Relaxed structures from a DFT study of cyclo[CH(SiCl)CHCHCHCH] adsorbed on Mo/Si-terminated tetragonal MoSi2(110)

They can include metastable forms and reference structures, such as a clean host or a free molecule. Learned potentials proposed many of the starting structures, and made any amorphous part.

A slab (C5ClH5Mo28Si57), relaxed in rev-vdW-DF2 with the first 42 atoms held:
96
Lattice="12.0174 0 0 -6.0044 10.4182 0 0 0 25" pbc="T T F"
Si 10.746 0.245 6
Mo 8.155 0.744 6
Si 5.564 1.243 6
Si 3.021 1.733 6
Mo 0.43 2.232 6
Si 9.857 2.732 6
Si 7.314 3.222 6
Mo 4.723 3.721 6
Si 2.132 4.22 6
Si -0.411 4.71 6
Mo -3.002 5.209 6
Si 6.424 5.708 6
Si 3.881 6.198 6
Mo 1.29 6.697 6
Si -1.301 7.197 6
Si -3.844 7.686 6
Mo 5.583 8.186 6
Si 2.992 8.685 6
Si 0.449 9.175 6
Mo -2.142 9.674 6
Si -4.733 10.173 6
Mo 0 0 8.274
Si 9.426 0.499 8.274
Si 6.884 0.989 8.274
Mo 4.293 1.488 8.274
Si 1.702 1.988 8.274
Si -0.841 2.477 8.274
Mo 8.585 2.977 8.274
Si 5.994 3.476 8.274
Si 3.451 3.966 8.274
Mo 0.86 4.465 8.274
Si -1.731 4.964 8.274
Si 7.744 5.454 8.274
Mo 5.153 5.953 8.274
Si 2.562 6.452 8.274
Si 0.019 6.942 8.274
Mo -2.572 7.441 8.274
Si 6.854 7.941 8.274
Si 4.312 8.431 8.274
Mo 1.721 8.93 8.274
Si -0.871 9.429 8.274
Si -3.413 9.919 8.274
Mo 8.154 0.75 10.506
Mo 0.429 2.244 10.508
Mo 4.721 3.703 10.498
Mo -2.998 5.216 10.513
Mo 1.299 6.7 10.51
Si -1.277 7.189 10.543
Mo -2.147 9.661 10.538
Si 10.752 0.263 10.583
Si 5.569 1.237 10.557
Si 3.019 1.735 10.552
Si 9.86 2.739 10.555
Si 7.311 3.219 10.554
Si 2.139 4.225 10.555
Si -0.412 4.719 10.565
Si 6.42 5.689 10.567
Si 3.879 6.185 10.581
Si -3.853 7.69 10.559
Mo 5.574 8.205 10.646
Si 2.989 8.695 10.568
Si 0.445 9.177 10.557
Si -4.737 10.184 10.585
Mo 4.296 1.472 12.699
Mo 8.588 2.976 12.702
Mo 0.866 4.487 12.703
Mo 5.143 5.845 12.715
Mo -2.573 7.438 12.724
Mo 1.702 8.955 12.699
Mo 0.053 0.157 12.832
Si 9.421 0.494 12.786
Si 6.914 0.997 12.815
Si 1.712 2.05 12.784
Si -0.843 2.54 12.796
Si 5.977 3.442 12.792
Si 3.462 3.934 12.798
Si -1.75 4.976 12.838
Si 7.776 5.412 12.796
Si 2.534 6.451 12.83
Si 0.04 6.959 12.826
Si -0.865 9.435 12.808
Si -3.421 10.007 12.822
Si 6.897 7.841 12.884
Si 4.166 8.37 12.972
C 6.281 7.846 14.758
C 4.901 8.533 14.77
Si -2.965 8.407 14.886
C 5.245 9.993 14.939
C -5.379 10.139 15.149
H 6.274 6.824 15.184
H 10.512 0.294 15.303
H 4.211 8.133 15.536
C -4.759 8.789 15.482
H 1.051 0.633 15.573
Cl -1.72 9.152 16.412
H -4.785 8.645 16.582

A slab (C5ClH5Mo28Si57), relaxed in rev-vdW-DF2 with the first 42 atoms held:
96
Lattice="12.0174 0 0 -6.0044 10.4182 0 0 0 25" pbc="T T F"
Si 10.746 0.245 6
Mo 8.155 0.744 6
Si 5.564 1.243 6
Si 3.021 1.733 6
Mo 0.43 2.232 6
Si 9.857 2.732 6
Si 7.314 3.222 6
Mo 4.723 3.721 6
Si 2.132 4.22 6
Si -0.411 4.71 6
Mo -3.002 5.209 6
Si 6.424 5.708 6
Si 3.881 6.198 6
Mo 1.29 6.697 6
Si -1.301 7.197 6
Si -3.844 7.686 6
Mo 5.583 8.186 6
Si 2.992 8.685 6
Si 0.449 9.175 6
Mo -2.142 9.674 6
Si -4.733 10.173 6
Mo 0 0 8.274
Si 9.426 0.499 8.274
Si 6.884 0.989 8.274
Mo 4.293 1.488 8.274
Si 1.702 1.988 8.274
Si -0.841 2.477 8.274
Mo 8.585 2.977 8.274
Si 5.994 3.476 8.274
Si 3.451 3.966 8.274
Mo 0.86 4.465 8.274
Si -1.731 4.964 8.274
Si 7.744 5.454 8.274
Mo 5.153 5.953 8.274
Si 2.562 6.452 8.274
Si 0.019 6.942 8.274
Mo -2.572 7.441 8.274
Si 6.854 7.941 8.274
Si 4.312 8.431 8.274
Mo 1.721 8.93 8.274
Si -0.871 9.429 8.274
Si -3.413 9.919 8.274
Mo 8.155 0.744 10.518
Mo 0.43 2.241 10.546
Mo 4.728 3.711 10.525
Mo 9.013 5.21 10.507
Mo 1.288 6.689 10.529
Mo 5.583 8.187 10.505
Mo -2.137 9.69 10.528
Si 10.738 0.24 10.569
Si 5.567 1.248 10.59
Si 3.034 1.736 10.566
Si 9.851 2.736 10.556
Si 7.311 3.222 10.568
Si 2.144 4.219 10.561
Si -0.426 4.719 10.559
Si 6.429 5.714 10.563
Si 3.883 6.2 10.568
Si -1.299 7.199 10.575
Si -3.844 7.684 10.566
Si 2.99 8.683 10.565
Si 0.447 9.172 10.573
Si -4.733 10.163 10.566
Mo 8.587 2.986 12.712
Mo 0.882 4.444 12.748
Mo 5.159 5.955 12.712
Mo -2.571 7.447 12.718
Mo 1.718 8.923 12.72
Mo 5.998 10.4 12.719
Si 9.388 0.499 12.842
Si 6.926 0.977 12.823
Mo 4.274 1.508 12.83
Si 1.7 1.886 12.763
Si -0.871 2.448 12.797
Si 6.003 3.523 12.822
Si 3.474 3.995 12.819
Si -1.757 4.97 12.829
Si 7.776 5.45 12.821
Si 2.548 6.467 12.84
Si 6.826 7.947 12.818
Si 4.331 8.421 12.807
Si -0.896 9.434 12.833
Si -3.397 9.866 12.83
Si 0.049 6.921 12.86
Si 0.97 3.198 14.826
C 4.38 1.085 15.242
C 3.828 2.391 15.208
H 4.437 3.284 15.339
H 5.447 0.895 15.373
C 3.346 0.183 15.754
C 2.436 2.337 15.788
H -2.531 9.523 15.852
C 2.229 0.882 16.077
Cl -0.602 2.836 16.21
H 1.294 0.472 16.455
H 2.417 2.937 16.723

A slab (C5ClH5Mo28Si57), relaxed in rev-vdW-DF2 with the first 42 atoms held:
96
Lattice="12.0174 0 0 -6.0044 10.4182 0 0 0 25" pbc="T T F"
Si 10.746 0.245 6
Mo 8.155 0.744 6
Si 5.564 1.243 6
Si 3.021 1.733 6
Mo 0.43 2.232 6
Si 9.857 2.732 6
Si 7.314 3.222 6
Mo 4.723 3.721 6
Si 2.132 4.22 6
Si -0.411 4.71 6
Mo -3.002 5.209 6
Si 6.424 5.708 6
Si 3.881 6.198 6
Mo 1.29 6.697 6
Si -1.301 7.197 6
Si -3.844 7.686 6
Mo 5.583 8.186 6
Si 2.992 8.685 6
Si 0.449 9.175 6
Mo -2.142 9.674 6
Si -4.733 10.173 6
Mo 0 0 8.274
Si 9.426 0.499 8.274
Si 6.884 0.989 8.274
Mo 4.293 1.488 8.274
Si 1.702 1.988 8.274
Si -0.841 2.477 8.274
Mo 8.585 2.977 8.274
Si 5.994 3.476 8.274
Si 3.451 3.966 8.274
Mo 0.86 4.465 8.274
Si -1.731 4.964 8.274
Si 7.744 5.454 8.274
Mo 5.153 5.953 8.274
Si 2.562 6.452 8.274
Si 0.019 6.942 8.274
Mo -2.572 7.441 8.274
Si 6.854 7.941 8.274
Si 4.312 8.431 8.274
Mo 1.721 8.93 8.274
Si -0.871 9.429 8.274
Si -3.413 9.919 8.274
Mo 8.151 0.738 10.513
Mo 0.431 2.25 10.498
Mo 4.724 3.71 10.508
Mo 9.016 5.203 10.506
Mo 1.295 6.711 10.538
Si 0.425 9.182 10.543
Mo -2.151 9.671 10.51
Si 10.751 0.264 10.567
Si 5.564 1.234 10.565
Si 3.014 1.728 10.555
Si 9.859 2.734 10.554
Si 7.31 3.215 10.554
Si 2.133 4.218 10.552
Si -0.417 4.716 10.557
Si 6.418 5.691 10.584
Si 3.885 6.187 10.586
Si -1.296 7.194 10.557
Si -3.84 7.676 10.568
Mo 5.592 8.167 10.646
Si 3.001 8.682 10.558
Si -4.73 10.187 10.581
Mo 0.009 0.108 12.716
Mo 4.287 1.467 12.703
Mo 8.581 2.977 12.702
Mo 0.856 4.482 12.699
Mo -2.553 7.417 12.699
Mo 1.722 8.933 12.723
Si 9.394 0.541 12.796
Si 6.902 0.977 12.838
Si 1.69 2.019 12.799
Si -0.824 2.511 12.792
Si 5.996 3.414 12.795
Si 3.441 3.904 12.784
Si -1.761 4.957 12.815
Si 7.749 5.46 12.787
Mo 5.1 5.797 12.834
Si 2.568 6.365 12.823
Si 0.014 6.936 12.809
Si -0.891 9.413 12.826
Si -3.385 9.922 12.83
Si 4.269 8.531 12.882
Si 7.002 8.002 12.969
C 6.269 7.843 14.767
C 4.891 8.533 14.754
C 5.922 6.384 14.94
Si 2.118 7.971 14.888
C 4.528 6.242 15.151
H 4.899 9.557 15.176
H 6.658 5.665 15.307
C 3.912 7.594 15.482
H 6.959 8.243 15.533
H 4.099 5.331 15.576
Cl 0.876 7.222 16.415
H 3.941 7.74 16.582

A slab (C5ClH5Mo28Si57), relaxed in rev-vdW-DF2 with the first 42 atoms held:
96
Lattice="12.0174 0 0 -6.0044 10.4182 0 0 0 25" pbc="T T F"
Si 10.746 0.245 6
Mo 8.155 0.744 6
Si 5.564 1.243 6
Si 3.021 1.733 6
Mo 0.43 2.232 6
Si 9.857 2.732 6
Si 7.314 3.222 6
Mo 4.723 3.721 6
Si 2.132 4.22 6
Si -0.411 4.71 6
Mo -3.002 5.209 6
Si 6.424 5.708 6
Si 3.881 6.198 6
Mo 1.29 6.697 6
Si -1.301 7.197 6
Si -3.844 7.686 6
Mo 5.583 8.186 6
Si 2.992 8.685 6
Si 0.449 9.175 6
Mo -2.142 9.674 6
Si -4.733 10.173 6
Mo 0 0 8.274
Si 9.426 0.499 8.274
Si 6.884 0.989 8.274
Mo 4.293 1.488 8.274
Si 1.702 1.988 8.274
Si -0.841 2.477 8.274
Mo 8.585 2.977 8.274
Si 5.994 3.476 8.274
Si 3.451 3.966 8.274
Mo 0.86 4.465 8.274
Si -1.731 4.964 8.274
Si 7.744 5.454 8.274
Mo 5.153 5.953 8.274
Si 2.562 6.452 8.274
Si 0.019 6.942 8.274
Mo -2.572 7.441 8.274
Si 6.854 7.941 8.274
Si 4.312 8.431 8.274
Mo 1.721 8.93 8.274
Si -0.871 9.429 8.274
Si -3.413 9.919 8.274
Mo 8.156 0.762 10.498
Mo 0.431 2.221 10.508
Mo 4.723 3.715 10.506
Mo -2.998 5.222 10.538
Si -3.867 7.694 10.543
Mo 5.574 8.183 10.509
Mo -2.146 9.667 10.513
Si 10.738 0.24 10.555
Si 5.566 1.246 10.554
Si 3.018 1.726 10.555
Si 9.858 2.73 10.552
Si 7.308 3.228 10.557
Si 2.125 4.202 10.584
Si -0.407 4.699 10.585
Si 6.429 5.706 10.557
Si 3.885 6.188 10.568
Mo 1.299 6.678 10.646
Si -1.292 7.193 10.558
Si 2.995 8.698 10.581
Si 0.454 9.194 10.567
Si -4.733 10.164 10.565
Mo 4.289 1.488 12.702
Mo 8.581 2.993 12.699
Mo 5.171 5.928 12.699
Mo -2.571 7.445 12.724
Mo 1.73 9.037 12.715
Mo 6.007 10.396 12.703
Si 9.415 0.53 12.799
Si 6.901 1.023 12.792
Si 1.703 1.925 12.795
Si -0.852 2.415 12.784
Si 5.964 3.468 12.815
Si 3.457 3.971 12.787
Mo 0.807 4.308 12.832
Si -1.724 4.876 12.823
Si 7.738 5.448 12.808
Si 6.833 7.924 12.826
Si 4.34 8.432 12.83
Si -0.903 9.471 12.796
Si -3.395 9.906 12.838
Si -0.023 7.043 12.883
Si 2.708 6.512 12.97
C 1.975 6.352 14.768
C 0.596 7.041 14.756
C 1.628 4.892 14.941
Si -2.177 6.478 14.887
C 0.235 4.749 15.153
H 0.604 8.064 15.178
H 2.365 4.172 15.305
C -0.383 6.101 15.482
H 2.665 6.752 15.534
H -0.194 3.838 15.576
Cl 8.601 5.72 16.412
H -0.356 6.247 16.582
